Relaxed structures: P63/mmc SrAgP(10-10) on P4/nmm SnO(001)

2 cells of SrAgP(10-10) on 5 of SnO(001), with [1-210] along [120]; the film is strained by +2.9% and −3.4% in the plane and +0.6% along its normal. The learned potential PET-MAD placed the film on the substrate, for up to three pairs of terminations. DFT then relaxed up to 6 Å on each side of the interface, with the rest of the substrate held and the rest of the film rigid, and the same atoms of each slab alone.

The strained slab of P63/mmc SrAgP(10-10) alone (24 Ag, 24 P and 24 Sr atoms), relaxed in r2SCAN+rVV10:
72
Lattice="3.7972 7.5945 0 -7.5945 3.7972 0 0 0 38.4" pbc="T T F"
Ag -0.07 0.057 7.376
Ag 1.829 3.854 7.376
P 0.882 1.954 8.427
P 2.78 5.751 8.427
Sr -1.976 1.007 9.695
Sr -5.758 2.898 9.694
Sr -0.077 4.804 9.695
Sr -3.859 6.695 9.694
P -2.918 3.851 10.782
P -1.019 7.648 10.782
Ag 0.879 1.952 10.929
Ag 2.778 5.75 10.929
P -0.07 0.053 12.223
Ag -3.868 1.952 12.18
P 1.829 3.851 12.223
Ag -1.969 5.749 12.18
Sr -1.02 2.903 13.458
Sr -4.816 4.798 13.459
Sr 0.878 6.7 13.458
Sr -2.918 8.595 13.459
Ag -0.071 0.053 14.736
P -3.865 1.952 14.703
Ag 1.827 3.851 14.736
P -1.966 5.749 14.703
P 0.88 1.952 16.043
Ag -2.92 3.853 16.009
P 2.778 5.75 16.043
Ag -1.021 7.65 16.009
Sr -1.97 1.004 17.286
Sr -5.766 2.899 17.287
Sr -0.071 4.802 17.286
Sr -3.867 6.696 17.287
P -2.916 3.851 18.531
P -1.017 7.648 18.531
Ag 0.878 1.952 18.564
Ag 2.776 5.749 18.564
Ag -3.869 1.954 19.837
Ag -1.97 5.751 19.837
P -0.07 0.054 19.87
P 1.829 3.851 19.87
Sr -1.02 2.903 21.114
Sr -4.816 4.798 21.114
Sr 0.878 6.7 21.114
Sr -2.918 8.595 21.114
Ag -0.071 0.053 22.391
P -3.865 1.952 22.359
Ag 1.827 3.851 22.391
P -1.966 5.749 22.359
P 0.88 1.952 23.698
Ag -2.92 3.853 23.665
P 2.778 5.75 23.698
Ag -1.021 7.65 23.665
Sr -1.97 1.004 24.941
Sr -5.766 2.899 24.942
Sr -0.071 4.802 24.941
Sr -3.867 6.696 24.942
Ag 0.881 1.952 26.226
P -2.917 3.851 26.177
Ag 2.779 5.749 26.226
P -1.018 7.648 26.177
Ag -3.874 1.955 27.464
Ag -1.975 5.752 27.464
P -0.067 0.055 27.638
P 1.831 3.852 27.638
Sr -1.006 2.9 28.695
Sr -4.827 4.804 28.697
Sr 0.893 6.697 28.695
Sr -2.928 8.601 28.697
P -3.856 1.956 29.971
P -1.957 5.753 29.971
Ag -2.916 3.858 31.029
Ag -1.017 7.655 31.029
